Relaxed structures: HfSe2 on Mo0.5W0.5Se2

In the stack, the two sheets are strained by up to about 3% to share a cell.

The stack (Hf13Mo8Se58W8), relaxed in r2SCAN+rVV10:
87
Lattice="13.3797 0 0 6.6898 11.5878 0 0 0 23.928" pbc="T T F"
Se 3.345 1.934 7.015
Se 6.69 1.933 7.018
Se 10.034 1.934 7.015
Se 13.379 1.933 7.016
Se 5.017 4.826 7.014
Se 8.363 4.826 7.014
Se 11.707 4.827 7.014
Se 15.052 4.827 7.014
Se 6.69 7.727 7.013
Se 10.036 7.727 7.016
Se 13.38 7.727 7.016
Se 16.724 7.726 7.017
Se 8.362 10.621 7.011
Se 11.708 10.621 7.013
Se 15.051 10.62 7.014
Se 18.397 10.62 7.011
W 5.017 2.904 8.665
W 8.362 2.904 8.665
W 11.705 2.905 8.663
W 15.05 2.905 8.663
Mo 3.345 5.786 8.665
Mo 6.691 5.786 8.663
Mo 10.035 5.788 8.665
Mo 13.379 5.788 8.666
W 8.364 8.699 8.659
W 11.709 8.7 8.664
W 15.053 8.697 8.664
W 18.398 8.696 8.66
Mo 6.689 11.582 8.659
Mo 10.035 11.583 8.661
Mo 13.38 11.582 8.665
Mo 16.724 11.58 8.662
Se 3.341 1.935 10.31
Se 6.689 1.934 10.316
Se 10.033 1.93 10.311
Se 13.375 1.932 10.307
Se 5.019 4.826 10.318
Se 8.364 4.827 10.317
Se 11.706 4.826 10.319
Se 15.049 4.825 10.32
Se 6.694 7.728 10.304
Se 10.037 7.733 10.311
Se 13.381 7.728 10.316
Se 16.728 7.724 10.312
Se 8.361 10.623 10.305
Se 11.706 10.623 10.316
Se 15.054 10.616 10.317
Se 18.398 10.616 10.306
Se 8.028 0.469 13.794
Se 4.43 1.356 13.796
Se 14.209 2.252 13.8
Se 10.604 3.144 13.793
Se 6.998 4.032 13.794
Se 3.397 4.925 13.793
Se 13.176 5.815 13.792
Se 9.572 6.703 13.797
Se 5.966 7.598 13.801
Se 15.745 8.491 13.795
Se 12.146 9.378 13.794
Se 8.545 10.269 13.805
Se 18.321 11.167 13.804
Hf 0.31 0.17 15.371
Hf 10.087 1.062 15.371
Hf 6.485 1.953 15.372
Hf 2.883 2.844 15.371
Hf 12.66 3.736 15.37
Hf 9.058 4.627 15.371
Hf 5.455 5.518 15.371
Hf 15.233 6.41 15.37
Hf 11.632 7.301 15.37
Hf 8.029 8.192 15.371
Hf 17.806 9.083 15.371
Hf 14.204 9.975 15.37
Hf 10.603 10.866 15.37
Se 2.37 0.764 16.945
Se 12.146 1.657 16.945
Se 8.544 2.547 16.945
Se 4.941 3.439 16.945
Se 14.719 4.33 16.945
Se 11.118 5.221 16.945
Se 7.514 6.112 16.946
Se 17.291 7.004 16.946
Se 13.689 7.895 16.945
Se 10.088 8.785 16.945
Se 6.485 9.678 16.945
Se 16.262 10.569 16.946
Se 12.66 11.46 16.945
